Relaxed surfaces of VRhGa2 (P4/nmm)

Miller indices refer to the conventional cell with roughly a = 3.0 Å, c = 12.2 Å. A slab's termination, or an adsorbate's site, needn't be the most stable one. Unless it was free, the lattice is the bulk crystal's, which may come from another functional.

A (001) slab (8 Ga, 4 Rh and 4 V atoms, net moment 0.3 μB), relaxed in r2SCAN:
16
Lattice="3.1501 0 0 0 3.1501 0 0 0 35.6082" pbc="T T F"
Ga 0.788 0.788 7.352
Rh 2.363 2.363 8.61
Ga 0.788 0.788 10.104
V 2.363 2.363 11.557
V 0.788 0.788 12.769
Ga 2.363 2.363 14.236
Rh 0.788 0.788 15.701
Ga 2.363 2.363 17.041
Ga 0.788 0.788 18.568
Rh 2.363 2.363 19.908
Ga 0.788 0.788 21.373
V 2.363 2.363 22.84
V 0.788 0.788 24.051
Ga 2.363 2.363 25.504
Rh 0.788 0.788 26.998
Ga 2.363 2.363 28.256

A (001) slab with H added as an adsorbate (32 Ga, 1 H, 16 Rh and 16 V atoms, net moment 2.5 μB), relaxed in r2SCAN with the first 52 atoms held:
65
Lattice="6.3001 0 0 0 6.3001 0 0 0 35.6082" pbc="T T F"
Ga 0.788 0.788 6.102
Ga 3.938 0.788 6.102
Ga 0.788 3.938 6.102
Ga 3.938 3.938 6.102
Rh 2.363 2.363 7.36
Rh 5.513 2.363 7.36
Rh 2.363 5.513 7.36
Rh 5.513 5.513 7.36
Ga 0.788 0.788 8.854
Ga 3.938 0.788 8.854
Ga 0.788 3.938 8.854
Ga 3.938 3.938 8.854
V 2.363 2.363 10.307
V 5.513 2.363 10.307
V 2.363 5.513 10.307
V 5.513 5.513 10.307
V 0.788 0.788 11.519
V 3.938 0.788 11.519
V 0.788 3.938 11.519
V 3.938 3.938 11.519
Ga 2.363 2.363 12.986
Ga 5.513 2.363 12.986
Ga 2.363 5.513 12.986
Ga 5.513 5.513 12.986
Rh 0.788 0.788 14.451
Rh 3.938 0.788 14.451
Rh 0.788 3.938 14.451
Rh 3.938 3.938 14.451
Ga 2.363 2.363 15.791
Ga 5.513 2.363 15.791
Ga 2.363 5.513 15.791
Ga 5.513 5.513 15.791
Ga 0.788 0.788 17.318
Ga 3.938 0.788 17.318
Ga 0.788 3.938 17.318
Ga 3.938 3.938 17.318
Rh 2.363 2.363 18.658
Rh 5.513 2.363 18.658
Rh 2.363 5.513 18.658
Rh 5.513 5.513 18.658
Ga 0.788 0.788 20.123
Ga 3.938 0.788 20.123
Ga 0.788 3.938 20.123
Ga 3.938 3.938 20.123
V 2.363 2.363 21.59
V 5.513 2.363 21.59
V 2.363 5.513 21.59
V 5.513 5.513 21.59
V 0.788 0.788 22.801
V 3.938 0.788 22.801
V 0.788 3.938 22.801
V 3.938 3.938 22.801
Ga 5.513 2.363 24.239
Ga 2.363 5.513 24.239
Ga 2.363 2.363 24.289
Ga 5.513 5.513 24.264
Rh 0.804 0.804 25.755
Rh 3.921 0.804 25.755
Rh 0.804 3.921 25.755
Rh 3.921 3.921 25.755
Ga 5.513 2.363 26.956
Ga 2.363 5.513 26.956
Ga 5.513 5.513 27.009
Ga 2.363 2.363 27.204
H 2.363 2.363 28.756

A (001) slab with CO added as an adsorbate (1 C, 32 Ga, 1 O, 16 Rh and 16 V atoms, net moment 2.5 μB), relaxed in r2SCAN with the first 52 atoms held:
66
Lattice="6.3001 0 0 0 6.3001 0 0 0 35.6082" pbc="T T F"
Ga 0.788 0.788 6.102
Ga 3.938 0.788 6.102
Ga 0.788 3.938 6.102
Ga 3.938 3.938 6.102
Rh 2.363 2.363 7.36
Rh 5.513 2.363 7.36
Rh 2.363 5.513 7.36
Rh 5.513 5.513 7.36
Ga 0.788 0.788 8.854
Ga 3.938 0.788 8.854
Ga 0.788 3.938 8.854
Ga 3.938 3.938 8.854
V 2.363 2.363 10.307
V 5.513 2.363 10.307
V 2.363 5.513 10.307
V 5.513 5.513 10.307
V 0.788 0.788 11.519
V 3.938 0.788 11.519
V 0.788 3.938 11.519
V 3.938 3.938 11.519
Ga 2.363 2.363 12.986
Ga 5.513 2.363 12.986
Ga 2.363 5.513 12.986
Ga 5.513 5.513 12.986
Rh 0.788 0.788 14.451
Rh 3.938 0.788 14.451
Rh 0.788 3.938 14.451
Rh 3.938 3.938 14.451
Ga 2.363 2.363 15.791
Ga 5.513 2.363 15.791
Ga 2.363 5.513 15.791
Ga 5.513 5.513 15.791
Ga 0.788 0.788 17.318
Ga 3.938 0.788 17.318
Ga 0.788 3.938 17.318
Ga 3.938 3.938 17.318
Rh 2.363 2.363 18.658
Rh 5.513 2.363 18.658
Rh 2.363 5.513 18.658
Rh 5.513 5.513 18.658
Ga 0.788 0.788 20.123
Ga 3.938 0.788 20.123
Ga 0.788 3.938 20.123
Ga 3.938 3.938 20.123
V 2.363 2.363 21.59
V 5.513 2.363 21.59
V 2.363 5.513 21.59
V 5.513 5.513 21.59
V 0.788 0.788 22.801
V 3.938 0.788 22.801
V 0.788 3.938 22.801
V 3.938 3.938 22.801
Ga 2.363 2.404 24.245
Ga 2.363 5.473 24.245
Ga 5.513 2.384 24.282
Ga 5.513 5.494 24.282
Rh 0.809 0.789 25.645
Rh 3.917 0.789 25.645
Rh 0.744 3.94 25.823
Rh 3.981 3.939 25.823
Ga 2.362 2.333 26.948
Ga 2.363 5.547 26.948
Ga 5.512 2.299 27.168
Ga 5.512 5.581 27.168
C 5.502 0.79 28.728
O 5.483 0.791 29.897

A (001) slab with CO added as an adsorbate (1 C, 32 Ga, 1 O, 16 Rh and 16 V atoms, net moment 2.2 μB), relaxed in r2SCAN with the first 52 atoms held:
66
Lattice="6.3001 0 0 0 6.3001 0 0 0 35.6082" pbc="T T F"
Ga 0.788 0.788 6.102
Ga 3.938 0.788 6.102
Ga 0.788 3.938 6.102
Ga 3.938 3.938 6.102
Rh 2.363 2.363 7.36
Rh 5.513 2.363 7.36
Rh 2.363 5.513 7.36
Rh 5.513 5.513 7.36
Ga 0.788 0.788 8.854
Ga 3.938 0.788 8.854
Ga 0.788 3.938 8.854
Ga 3.938 3.938 8.854
V 2.363 2.363 10.307
V 5.513 2.363 10.307
V 2.363 5.513 10.307
V 5.513 5.513 10.307
V 0.788 0.788 11.519
V 3.938 0.788 11.519
V 0.788 3.938 11.519
V 3.938 3.938 11.519
Ga 2.363 2.363 12.986
Ga 5.513 2.363 12.986
Ga 2.363 5.513 12.986
Ga 5.513 5.513 12.986
Rh 0.788 0.788 14.451
Rh 3.938 0.788 14.451
Rh 0.788 3.938 14.451
Rh 3.938 3.938 14.451
Ga 2.363 2.363 15.791
Ga 5.513 2.363 15.791
Ga 2.363 5.513 15.791
Ga 5.513 5.513 15.791
Ga 0.788 0.788 17.318
Ga 3.938 0.788 17.318
Ga 0.788 3.938 17.318
Ga 3.938 3.938 17.318
Rh 2.363 2.363 18.658
Rh 5.513 2.363 18.658
Rh 2.363 5.513 18.658
Rh 5.513 5.513 18.658
Ga 0.788 0.788 20.123
Ga 3.938 0.788 20.123
Ga 0.788 3.938 20.123
Ga 3.938 3.938 20.123
V 2.363 2.363 21.59
V 5.513 2.363 21.59
V 2.363 5.513 21.59
V 5.513 5.513 21.59
V 0.788 0.788 22.801
V 3.938 0.788 22.801
V 0.788 3.938 22.801
V 3.938 3.938 22.801
Ga 5.531 2.345 24.242
Ga 2.338 2.394 24.266
Ga 2.366 5.51 24.29
Ga 5.482 5.538 24.266
Rh 3.773 0.779 25.707
Rh 0.797 4.103 25.706
Rh 4.097 3.78 25.79
Ga 5.69 2.186 26.916
Ga 2.343 2.437 27.007
Ga 5.441 5.534 27.007
Ga 2.67 5.206 27.181
Rh 1.056 0.521 27.737
C 1.04 0.546 29.594
O 1.012 0.58 30.74
